Relaxed structures: Fm-3m YH2(111) on Fm-3m HfN(100)

7 cells of YH2(111) on 8 of HfN(100), with [1-21] along [011]; the film is strained by +0.4% and −0.6% in the plane and +0.2% along its normal. The learned potential PET-MAD placed the film on the substrate, for up to three pairs of terminations. DFT then relaxed up to 6 Å on each side of the interface, with the rest of the substrate held and the rest of the film rigid, and the same atoms of each slab alone.

The interface (56 H, 48 Hf, 48 N and 28 Y atoms), relaxed in r2SCAN+rVV10:
180
Lattice="-6.3839 0 0 -3.192 -12.7679 0 0 0 38.4" pbc="T T F"
N -6.377 -9.576 7.177
N -3.185 -9.576 7.177
N -6.377 -6.384 7.177
N -3.185 -6.384 7.177
N -6.377 -3.192 7.177
N -3.185 -3.192 7.177
N -6.377 0 7.177
N -3.185 0 7.177
Hf -7.975 -11.172 7.378
Hf -4.783 -11.172 7.378
Hf -7.975 -7.98 7.378
Hf -4.783 -7.98 7.378
Hf -4.783 -4.788 7.378
Hf -1.591 -4.788 7.378
Hf -4.783 -1.596 7.378
Hf -1.591 -1.596 7.378
N -7.976 -11.172 9.517
N -4.784 -11.172 9.517
Hf -6.382 -9.577 9.538
Hf -3.19 -9.577 9.538
N -7.976 -7.98 9.517
N -4.784 -7.98 9.517
Hf -6.382 -6.385 9.538
Hf -3.19 -6.385 9.538
N -4.784 -4.788 9.517
N -1.592 -4.788 9.517
Hf -6.382 -3.193 9.538
Hf -3.19 -3.193 9.538
N -4.784 -1.597 9.517
N -1.592 -1.597 9.517
Hf -6.382 -0.001 9.538
Hf -3.19 -0.001 9.538
Hf -7.98 -11.172 11.79
Hf -4.788 -11.172 11.79
N -6.384 -9.576 11.79
N -3.192 -9.576 11.79
Hf -7.98 -7.98 11.79
Hf -4.788 -7.98 11.79
N -6.384 -6.384 11.79
N -3.192 -6.384 11.79
Hf -4.788 -4.788 11.79
Hf -1.596 -4.788 11.79
N -6.384 -3.192 11.79
N -3.192 -3.192 11.79
Hf -4.788 -1.596 11.79
Hf -1.596 -1.596 11.79
N -3.192 0 11.79
N 0 0 11.79
N -7.981 -11.172 14.033
N -4.789 -11.168 14.023
N -7.98 -7.981 14.04
N -4.79 -7.978 14.04
N -4.792 -4.79 14.032
N -1.595 -4.796 14.02
N -4.791 -1.598 14.025
N -1.596 -1.594 14.009
Hf -6.388 -12.766 14.06
Hf -3.192 -12.758 14.066
Hf -6.385 -9.579 14.067
Hf -3.19 -9.566 14.075
Hf -6.383 -6.395 14.072
Hf -3.193 -6.381 14.068
Hf -6.384 -3.202 14.07
Hf -3.196 -3.198 14.065
N -6.376 -12.762 16.267
Hf -7.976 -11.156 16.322
Hf -4.79 -11.175 16.303
N -6.383 -9.566 16.344
N -3.194 -9.583 16.342
Hf -7.977 -7.972 16.335
Hf -4.783 -7.992 16.332
N -6.383 -6.378 16.342
N -3.193 -6.396 16.345
Hf -4.782 -4.801 16.318
Hf -1.603 -4.787 16.302
N -6.392 -3.193 16.312
N -3.193 -3.195 16.316
Hf -4.789 -1.591 16.307
Hf -1.61 -1.607 16.291
N -0.012 -0.004 16.307
Hf -3.189 -12.753 18.504
N -4.786 -11.23 18.541
N -1.59 -4.729 18.543
Hf -6.376 -3.203 18.506
Hf -3.229 -3.169 18.517
Hf -3.224 -0.04 18.477
N -7.997 -11.154 18.64
Hf -6.367 -9.652 18.585
Hf -3.164 -9.517 18.562
N -4.79 -8.031 18.608
N -7.982 -7.926 18.611
Hf -6.36 -6.435 18.567
Hf -3.171 -6.313 18.581
N -4.807 -4.812 18.628
N -4.827 -1.6 18.631
N -1.586 -1.603 18.555
H -3.464 -0.116 20.385
H -2.88 -5.588 20.534
H -6.126 -3.326 20.55
H -9.324 -12.61 20.555
H -6.068 -10.371 20.552
H -2.917 -9.122 20.57
H -6.098 -6.836 20.571
Y -8.088 -10.807 21.319
Y -4.88 -5.102 21.285
Y -4.857 -1.581 21.266
Y -4.936 -8.707 21.378
Y -8.125 -7.249 21.37
Y -1.751 -3.551 21.402
Y -4.931 -12.383 21.451
H -7.054 -5.316 22.045
H -0.712 -1.584 21.98
H -3.842 -10.626 22.071
H -7.029 -8.966 22.094
H -3.842 -6.979 22.084
H -3.848 -3.379 22.109
H -7.038 -12.526 22.212
H -4.934 -1.587 23.545
H -4.913 -12.509 23.607
H -8.117 -10.717 23.572
H -4.923 -8.858 23.587
H -8.109 -7.08 23.58
H -4.925 -5.221 23.556
H -1.735 -3.428 23.579
Y -7.069 -12.539 24.338
Y -3.844 -10.68 24.333
Y -7.042 -8.896 24.329
Y -3.849 -7.042 24.322
Y -7.041 -5.252 24.317
Y -3.871 -3.401 24.323
Y -0.671 -1.592 24.297
H -9.186 -12.532 25.076
H -5.973 -10.71 25.087
H -2.781 -8.872 25.087
H -5.974 -7.061 25.079
H -2.781 -5.227 25.081
H -5.988 -3.412 25.071
H -2.783 -1.589 25.085
H -7.045 -12.528 26.565
H -3.853 -10.704 26.565
H -7.045 -8.88 26.565
H -3.853 -7.056 26.565
H -7.045 -5.232 26.565
H -3.853 -3.408 26.565
H -0.661 -1.584 26.565
Y -9.168 -12.529 27.311
Y -5.976 -10.706 27.311
Y -2.784 -8.882 27.311
Y -5.976 -7.058 27.311
Y -2.784 -5.234 27.311
Y -5.976 -3.41 27.311
Y -2.784 -1.586 27.311
H -4.903 -12.526 28.083
H -8.095 -10.703 28.083
H -4.903 -8.879 28.083
H -8.095 -7.054 28.083
H -4.903 -5.231 28.083
H -1.712 -3.407 28.083
H -4.903 -1.583 28.083
H -9.166 -12.525 29.6
H -5.974 -10.701 29.6
H -2.782 -8.877 29.6
H -5.974 -7.053 29.6
H -2.782 -5.229 29.6
H -5.974 -3.405 29.6
H -2.782 -1.581 29.6
Y -4.899 -12.527 30.278
Y -8.091 -10.703 30.278
Y -4.899 -8.879 30.278
Y -8.091 -7.055 30.278
Y -4.899 -5.231 30.278
Y -1.707 -3.407 30.278
Y -4.899 -1.583 30.278
H -7.018 -12.52 31.211
H -3.826 -10.696 31.211
H -7.018 -8.872 31.211
H -3.826 -7.048 31.211
H -7.018 -5.224 31.211
H -3.826 -3.4 31.211
H -0.634 -1.577 31.211

The strained slab of Fm-3m YH2(111) alone (56 H and 28 Y atoms), relaxed in r2SCAN+rVV10:
84
Lattice="-6.3839 0 0 -3.192 -12.7679 0 0 0 24" pbc="T T F"
H -9.183 -12.526 6.651
H -5.991 -10.702 6.651
H -2.799 -8.878 6.651
H -5.991 -7.054 6.651
H -2.799 -5.23 6.651
H -5.991 -3.406 6.651
H -2.799 -1.582 6.651
Y -4.923 -12.526 7.595
Y -8.115 -10.701 7.595
Y -4.923 -8.878 7.595
Y -8.115 -7.054 7.595
Y -4.923 -5.23 7.595
Y -1.731 -3.406 7.595
Y -4.923 -1.582 7.595
H -7.044 -12.526 8.22
H -3.852 -10.702 8.22
H -7.044 -8.878 8.22
H -3.852 -7.054 8.22
H -7.044 -5.23 8.22
H -3.852 -3.406 8.22
H -0.66 -1.582 8.22
H -4.918 -12.527 9.754
H -8.11 -10.703 9.754
H -4.918 -8.879 9.754
H -8.11 -7.055 9.754
H -4.918 -5.231 9.754
H -1.726 -3.407 9.754
H -4.918 -1.583 9.754
Y -7.039 -12.527 10.502
Y -3.847 -10.703 10.502
Y -7.039 -8.879 10.502
Y -3.847 -7.055 10.502
Y -7.039 -5.231 10.502
Y -3.847 -3.407 10.502
Y -0.655 -1.583 10.502
H -9.16 -12.526 11.268
H -5.968 -10.703 11.268
H -2.776 -8.879 11.268
H -5.968 -7.054 11.268
H -2.776 -5.231 11.268
H -5.968 -3.407 11.268
H -2.776 -1.583 11.268
H -7.039 -12.525 12.743
H -3.847 -10.701 12.743
H -7.039 -8.877 12.743
H -3.847 -7.053 12.743
H -7.039 -5.229 12.743
H -3.847 -3.405 12.743
H -0.655 -1.581 12.743
Y -9.162 -12.527 13.489
Y -5.97 -10.703 13.489
Y -2.778 -8.879 13.489
Y -5.97 -7.055 13.489
Y -2.778 -5.231 13.489
Y -5.97 -3.407 13.489
Y -2.778 -1.583 13.489
H -4.897 -12.524 14.261
H -8.089 -10.7 14.261
H -4.897 -8.876 14.261
H -8.089 -7.052 14.261
H -4.897 -5.228 14.261
H -1.705 -3.404 14.261
H -4.897 -1.58 14.261
H -9.16 -12.522 15.778
H -5.968 -10.698 15.778
H -2.776 -8.874 15.778
H -5.968 -7.051 15.778
H -2.776 -5.226 15.778
H -5.968 -3.402 15.778
H -2.776 -1.579 15.778
Y -4.893 -12.524 16.456
Y -8.085 -10.7 16.456
Y -4.893 -8.876 16.456
Y -8.085 -7.052 16.456
Y -4.893 -5.228 16.456
Y -1.701 -3.404 16.456
Y -4.893 -1.58 16.456
H -7.012 -12.518 17.389
H -3.82 -10.694 17.389
H -7.012 -8.87 17.389
H -3.82 -7.045 17.389
H -7.012 -5.222 17.389
H -3.82 -3.398 17.389
H -0.628 -1.574 17.389
